Relaxed structures: CsNa2H2F

In CsNa2H2F, a fraction x of the Na atoms was replaced by K. Every composition used one cell of 12 atoms with 4 of these sites, and the atoms and the lattice relaxed.

CsNa2H2F (Immm), relaxed in LDA (VASP):
{"group": "Immm", "cell": {"a": 3.942, "b": 4.495, "c": 11.564}, "sites": [["Cs", "2a", 0, 0, 0], ["F", "2c", 0, 0, 0.5], ["H", "4j", 0, 0.5, 0.2826], ["Na", "4i", 0, 0, 0.3116]]}

CsNa2H2F (Immm), relaxed in r2SCAN+D3(BJ) (our DFT code):
{"group": "Immm", "cell": {"a": 4.113, "b": 4.541, "c": 11.647}, "sites": [["Cs", "2a", 0, 0, 0], ["F", "2c", 0, 0, 0.5], ["H", "4j", 0, 0.5, 0.2746], ["Na", "4i", 0, 0, 0.311]]}

Cs2KNa3H4F2 (C2), relaxed in PBEsol (our DFT code):
{"group": "C2", "cell": {"a": 6.217, "b": 12.502, "c": 6.223, "beta": 100.4}, "sites": [["Cs", "2a", 0, 0.0068, 0], ["Cs", "2b", 0, 0.507, 0.5], ["F", "2a", 0, 0.4967, 0], ["F", "2b", 0, 0.0167, 0.5], ["H", "4c", 0.2358, 0.2865, 0.7619], ["H", "4c", 0.2435, 0.198, 0.2367], ["K", "2b", 0, 0.8209, 0.5], ["Na", "2a", 0, 0.3107, 0], ["Na", "2a", 0, 0.6809, 0], ["Na", "2b", 0, 0.1913, 0.5]]}

CsKNaH2F (I4mm), relaxed in r2SCAN (our DFT code):
{"group": "I4mm", "cell": {"a": 4.523, "c": 13.26}, "sites": [["Cs", "2a", 0, 0, 0.9558], ["F", "2a", 0, 0, 0.4869], ["H", "4b", 0, 0.5, 0.2804], ["K", "2a", 0, 0, 0.6771], ["Na", "2a", 0, 0, 0.3193]]}

CsKNaH2F (started in I4mm), relaxed in PBEsol (our DFT code):
{"group": "Imm2", "cell": {"a": 4.472, "b": 4.475, "c": 13.292}, "sites": [["Cs", "2a", 0, 0, 0.0481], ["F", "2a", 0, 0, 0.5119], ["H", "2b", 0, 0.5, 0.2185], ["H", "2b", 0, 0.5, 0.7182], ["K", "2a", 0, 0, 0.323], ["Na", "2a", 0, 0, 0.6803]]}

CsKNaH2F (I4mm), relaxed in LDA (VASP):
{"group": "I4mm", "cell": {"a": 4.356, "c": 12.956}, "sites": [["Cs", "2a", 0, 0, 0.0453], ["F", "2a", 0, 0, 0.5129], ["H", "4b", 0, 0.5, 0.2185], ["K", "2a", 0, 0, 0.3235], ["Na", "2a", 0, 0, 0.6814]]}

CsKNaH2F (I4mm), relaxed in r2SCAN+D3(BJ) (our DFT code):
{"group": "I4mm", "cell": {"a": 4.482, "c": 13.151}, "sites": [["Cs", "2a", 0, 0, 0.9572], ["F", "2a", 0, 0, 0.4868], ["H", "4b", 0, 0.5, 0.2802], ["K", "2a", 0, 0, 0.6772], ["Na", "2a", 0, 0, 0.3185]]}

Cs2K3NaH4F2 (C2), relaxed in PBEsol (our DFT code):
{"group": "C2", "cell": {"a": 6.479, "b": 13.403, "c": 6.479, "beta": 103.79}, "sites": [["Cs", "2a", 0, 0.9927, 0], ["Cs", "2b", 0, 0.4959, 0.5], ["F", "2a", 0, 0.5016, 0], ["F", "2b", 0, 0.9864, 0.5], ["H", "4c", 0.2352, 0.6985, 0.7333], ["H", "4c", 0.2375, 0.8151, 0.2649], ["K", "2a", 0, 0.3189, 0], ["K", "2a", 0, 0.6853, 0], ["K", "2b", 0, 0.1761, 0.5], ["Na", "2b", 0, 0.8159, 0.5]]}

CsK2H2F (Immm), relaxed in r2SCAN (our DFT code):
{"group": "Immm", "cell": {"a": 4.066, "b": 5.304, "c": 13.932}, "sites": [["Cs", "2a", 0, 0, 0], ["F", "2c", 0, 0, 0.5], ["H", "4j", 0, 0.5, 0.3139], ["K", "4i", 0, 0, 0.32]]}

CsK2H2F (Immm), relaxed in PBEsol (our DFT code):
{"group": "Immm", "cell": {"a": 4.03, "b": 5.265, "c": 13.758}, "sites": [["Cs", "2a", 0, 0, 0], ["F", "2c", 0, 0, 0.5], ["H", "4j", 0, 0.5, 0.3152], ["K", "4i", 0, 0, 0.3193]]}

CsK2H2F (Immm), relaxed in LDA (VASP):
{"group": "Immm", "cell": {"a": 3.868, "b": 5.112, "c": 13.569}, "sites": [["Cs", "2a", 0, 0, 0], ["F", "2c", 0, 0, 0.5], ["H", "4j", 0, 0.5, 0.3159], ["K", "4i", 0, 0, 0.3196]]}
